Relaxed surfaces of SrScCuS3 (Cmcm)

Miller indices refer to the conventional cell with roughly a = 3.8 Å, b = 12.9 Å, c = 9.7 Å. A slab's termination, or an adsorbate's site, needn't be the most stable one. Unless it was free, the lattice is the bulk crystal's, which may come from another functional.

A (130) slab (8 Cu, 24 S, 8 Sc and 8 Sr atoms), relaxed in r2SCAN:
48
Lattice="8.6371 0 0 0 9.7434 0 0 0 26.3368" pbc="T T F"
Cu 5.039 7.308 8.127
S 2.821 7.308 8.233
Sr 8.498 7.308 8.357
S 6.063 5.409 8.586
S 6.063 9.206 8.586
Sc 3.609 4.931 9.12
Sc 3.609 9.684 9.12
S 1.035 0.499 9.179
S 1.035 4.372 9.179
S 4.224 2.436 9.312
Sr 7.269 2.436 9.388
Cu 1.988 2.436 9.939
Cu 2.588 7.308 10.55
Sr 6.02 7.308 11.137
S 0.333 7.308 11.182
S 3.554 5.467 11.537
S 3.554 9.148 11.537
Sc 0.966 0.021 11.722
Sc 0.966 4.85 11.722
S 7.096 0.574 12.003
S 7.096 4.298 12.003
S 1.71 2.436 12.294
Sr 4.676 2.436 12.292
Cu 8.103 2.436 12.85
Cu 0.001 7.308 13.487
Sr 3.428 7.308 14.045
S 6.394 7.308 14.043
S 1.008 5.446 14.334
S 1.008 9.169 14.334
Sc 7.138 4.893 14.615
Sc 7.138 9.722 14.615
S 4.549 0.596 14.8
S 4.549 4.276 14.8
Sr 2.083 2.436 15.2
S 7.771 2.436 15.155
Cu 5.516 2.436 15.787
Cu 6.116 7.308 16.398
Sr 0.835 7.308 16.949
S 3.879 7.308 17.025
Sc 4.495 0.059 17.217
Sc 4.495 4.812 17.217
S 7.069 5.371 17.158
S 7.069 9.244 17.158
S 2.041 0.537 17.751
S 2.041 4.334 17.751
Sr 8.243 2.436 17.979
S 5.283 2.436 18.103
Cu 3.065 2.436 18.21

A (011) slab (6 Cu, 18 S, 6 Sc and 6 Sr atoms), relaxed in r2SCAN:
36
Lattice="3.8273 0 0 0 16.1709 0 0 0 27.5185" pbc="T T F"
Cu 0 3.252 7.947
S 1.914 4.36 8.298
S 0 1.052 8.446
S 1.914 8.605 9.262
Sc 1.914 2.138 9.695
Sr 0 5.988 9.842
Sc 0 10.241 9.914
S 1.914 12.03 9.859
Sr 0 14.329 10.139
S 1.914 0 11.311
S 0 3.229 11.333
Cu 1.914 8.533 11.535
Cu 0 1.055 12.055
S 1.914 6.374 12.282
S 0 9.627 12.348
S 0 13.708 13.159
Sr 1.914 3.362 13.606
Sc 0 7.365 13.759
Sc 1.914 15.45 13.759
Sr 1.914 11.368 13.912
S 0 1.022 14.36
S 0 5.103 15.171
S 1.914 8.356 15.236
Cu 0 13.675 15.464
Cu 1.914 6.197 15.984
S 0 11.5 16.185
S 1.914 14.73 16.208
Sr 0 0.401 17.379
Sc 0 4.488 17.604
S 1.914 2.7 17.66
Sr 0 8.741 17.676
Sc 1.914 12.592 17.824
S 1.914 6.125 18.256
S 0 13.677 19.072
S 1.914 10.37 19.221
Cu 0 11.478 19.571

A (001) slab (8 Cu, 24 S, 8 Sc and 8 Sr atoms), relaxed in r2SCAN:
48
Lattice="3.8273 0 0 0 12.906 0 0 0 34.8868" pbc="T T F"
S 1.914 5.529 7.653
Cu 0 6.62 8.004
Sr 0 3.457 8.308
S 1.914 1.362 8.974
S 0 8.092 9.656
Sc 0 0.006 10.084
Sc 1.914 6.535 10.149
S 1.914 11.249 10.516
S 0 4.695 10.896
Sr 0 9.622 12.312
S 0 0.99 12.383
Cu 1.914 12.547 12.391
Cu 0 6.113 12.695
S 1.914 7.396 12.687
Sr 1.914 3.279 12.758
S 1.914 11.205 14.234
S 0 4.806 14.585
Sc 0 12.853 14.86
Sc 1.914 6.531 15.132
S 1.914 1.676 15.434
S 0 8.195 15.732
Cu 1.914 0.379 17.322
Sr 0 3.258 17.312
S 0 11.973 17.301
S 1.914 5.52 17.586
Cu 0 6.832 17.565
Sr 1.914 9.711 17.575
S 1.914 1.742 19.155
S 0 8.129 19.453
Sc 0 0.078 19.754
Sc 1.914 6.4 20.027
S 1.914 11.259 20.302
S 0 4.752 20.653
Sr 0 9.732 22.129
S 0 0.943 22.199
Cu 1.914 12.566 22.192
Cu 0 6.094 22.496
S 1.914 7.443 22.504
Sr 1.914 3.169 22.575
S 1.914 11.148 23.991
S 0 4.796 24.371
Sc 0 0.082 24.738
Sc 1.914 6.459 24.803
S 1.914 1.639 25.231
S 0 7.815 25.913
Sr 1.914 9.91 26.578
Cu 1.914 0.167 26.883
S 0 11.982 27.234

A (132) slab (10 Cu, 30 S, 10 Sc and 10 Sr atoms), relaxed in r2SCAN:
60
Lattice="8.6371 0 0 -3.5492 11.2978 0 0 0 29.1055" pbc="T T F"
S -0.304 10.032 7.79
S 6.806 0.326 8.887
Sr 1.129 0.533 8.956
Cu 1.009 11.277 9.157
S 3.613 2.085 9.631
S -0.01 3.308 9.615
Sc -0.398 8.686 9.709
Sc 6.176 2.498 9.806
Cu -1.098 5.161 10.076
Sr 2.469 4.855 10.189
S 5.351 5.119 10.211
S -2.773 8.835 10.244
S 0.06 6.644 11.229
S 0.643 10.191 11.378
Sr 3.617 10.386 11.5
Cu -1.636 9.963 11.901
Sc 6.008 6.921 11.98
S 1.005 0.735 12.086
Sc 3.532 1.305 12.083
S 6.096 1.932 12.239
Cu 5.146 4.041 12.247
S 3.513 7.287 12.59
S 2.88 3.72 12.814
Sr -0.074 3.751 12.771
S -1.865 8.713 13.815
Sr 1.111 8.665 13.857
S 6.103 5.184 13.986
Cu 4.517 8.457 14.281
S 3.545 10.516 14.523
S 3.554 0.5 14.583
Sc 3.549 5.508 14.553
Sc -2.544 11.157 14.553
Cu 2.582 2.559 14.824
S 0.995 5.832 15.12
Sr 5.987 2.351 15.248
S 0.326 2.303 15.29
Sr -1.465 7.265 16.335
S 4.218 7.296 16.292
S 3.586 3.729 16.516
Cu 1.952 6.975 16.858
S 1.002 9.084 16.867
Sc 3.566 9.711 17.022
S -2.543 10.281 17.019
Sc 1.09 4.095 17.126
Cu 0.098 1.053 17.205
Sr 3.481 0.63 17.605
S 6.455 0.825 17.728
S 7.038 4.372 17.876
S 1.234 2.181 18.862
S 1.747 5.897 18.894
Sr 4.63 6.161 18.917
Cu -0.441 5.855 19.03
Sc 0.922 8.518 19.299
Sc 7.496 2.329 19.397
S -1.528 7.708 19.49
S 3.485 8.931 19.474
Cu 2.54 11.036 19.948
Sr -2.667 10.483 20.15
S 0.293 10.69 20.219
S 7.403 0.984 21.316
